Relaxed surfaces of FeSn (P6/mmm)

Miller indices refer to the conventional cell with roughly a = 5.3 Å, c = 4.5 Å. A slab's termination, or an adsorbate's site, needn't be the most stable one. Unless it was free, the lattice is the bulk crystal's, which may come from another functional.

A (0001) slab with H added as an adsorbate (18 Fe, 1 H and 18 Sn atoms, net moment 38.8 μB), relaxed in RPBE with the first 18 atoms held:
37
Lattice="0 9.2803 0 -8.037 4.6402 0 0 0 21.0744" pbc="T T F"
Sn -2.679 1.547 5.828
Sn -5.358 3.093 5.828
Sn 0 3.093 5.828
Sn -5.358 6.187 5.828
Sn 0 6.187 5.828
Sn -2.679 7.734 5.828
Sn 0 0 8.155
Fe -4.019 2.32 8.155
Fe -1.34 2.32 8.155
Fe -5.358 4.64 8.155
Sn -2.679 4.64 8.155
Fe 0 4.64 8.155
Fe -6.698 6.96 8.155
Fe -4.019 6.96 8.155
Fe -1.34 6.96 8.155
Sn -5.358 9.28 8.155
Fe -2.679 9.28 8.155
Fe -6.698 11.6 8.155
Sn -2.679 1.547 10.436
Sn -5.347 3.087 10.446
Sn -0.011 3.087 10.446
Sn -5.358 6.187 10.448
Sn 0 6.187 10.448
Sn -2.679 7.747 10.446
Fe -4.023 2.322 12.695
Fe -1.335 2.322 12.695
Fe -5.349 4.625 12.664
Fe -0.009 4.625 12.664
Fe -6.715 6.96 12.664
Fe -4.01 6.976 12.664
Fe -1.348 6.976 12.664
Fe -2.679 9.276 12.695
Fe -6.68 11.6 12.664
Sn -8.015 4.627 13.117
Sn -2.679 4.666 13.117
Sn -5.38 9.267 13.117
H -2.679 1.547 13.585

A (0001) slab with N added as an adsorbate (18 Fe, 1 N and 18 Sn atoms, net moment 36.8 μB), relaxed in RPBE with the first 18 atoms held:
37
Lattice="0 9.2803 0 -8.037 4.6402 0 0 0 21.0744" pbc="T T F"
Sn -2.679 1.547 5.828
Sn -5.358 3.093 5.828
Sn 0 3.093 5.828
Sn -5.358 6.187 5.828
Sn 0 6.187 5.828
Sn -2.679 7.734 5.828
Sn 0 0 8.155
Fe -4.019 2.32 8.155
Fe -1.34 2.32 8.155
Fe -5.358 4.64 8.155
Sn -2.679 4.64 8.155
Fe 0 4.64 8.155
Fe -6.698 6.96 8.155
Fe -4.019 6.96 8.155
Fe -1.34 6.96 8.155
Sn -5.358 9.28 8.155
Fe -2.679 9.28 8.155
Fe -6.698 11.6 8.155
Sn -5.351 3.089 10.444
Sn -0.007 3.089 10.444
Sn -5.358 6.187 10.431
Sn 0 6.187 10.431
Sn -2.679 7.742 10.444
Sn -2.679 1.547 10.453
Fe -4.022 2.322 12.722
Fe -1.336 2.322 12.722
Fe -5.334 4.642 12.658
Fe -0.024 4.642 12.658
Fe -6.708 6.938 12.658
Fe -4.032 6.98 12.658
Fe -1.326 6.98 12.658
Fe -2.679 9.276 12.722
Fe -6.687 11.579 12.658
Sn -7.985 4.61 13.075
Sn -2.679 4.701 13.075
Sn -5.41 9.25 13.075
N -2.679 1.547 13.626

A (0001) slab (18 Fe and 18 Sn atoms, net moment 39.2 μB), relaxed in RPBE with the first 18 atoms held:
36
Lattice="0 9.2803 0 -8.037 4.6402 0 0 0 21.0744" pbc="T T F"
Sn -2.679 1.547 5.828
Sn -5.358 3.093 5.828
Sn 0 3.093 5.828
Sn -5.358 6.187 5.828
Sn 0 6.187 5.828
Sn -2.679 7.734 5.828
Sn 0 0 8.155
Fe -4.019 2.32 8.155
Fe -1.34 2.32 8.155
Fe -5.358 4.64 8.155
Sn -2.679 4.64 8.155
Fe 0 4.64 8.155
Fe -6.698 6.96 8.155
Fe -4.019 6.96 8.155
Fe -1.34 6.96 8.155
Sn -5.358 9.28 8.155
Fe -2.679 9.28 8.155
Fe -6.698 11.6 8.155
Sn -2.679 1.547 10.448
Sn -5.358 3.093 10.445
Sn 0 3.093 10.445
Sn -5.358 6.187 10.443
Sn 0 6.187 10.443
Sn -2.679 7.734 10.445
Fe -4.023 2.322 12.672
Fe -1.335 2.322 12.672
Fe -5.358 4.642 12.67
Fe 0 4.642 12.67
Fe -6.696 6.959 12.67
Fe -4.02 6.96 12.67
Fe -1.338 6.96 12.67
Fe -2.679 9.276 12.672
Fe -6.699 11.599 12.67
Sn 0 0 13.133
Sn -2.679 4.64 13.133
Sn -5.358 9.28 13.133
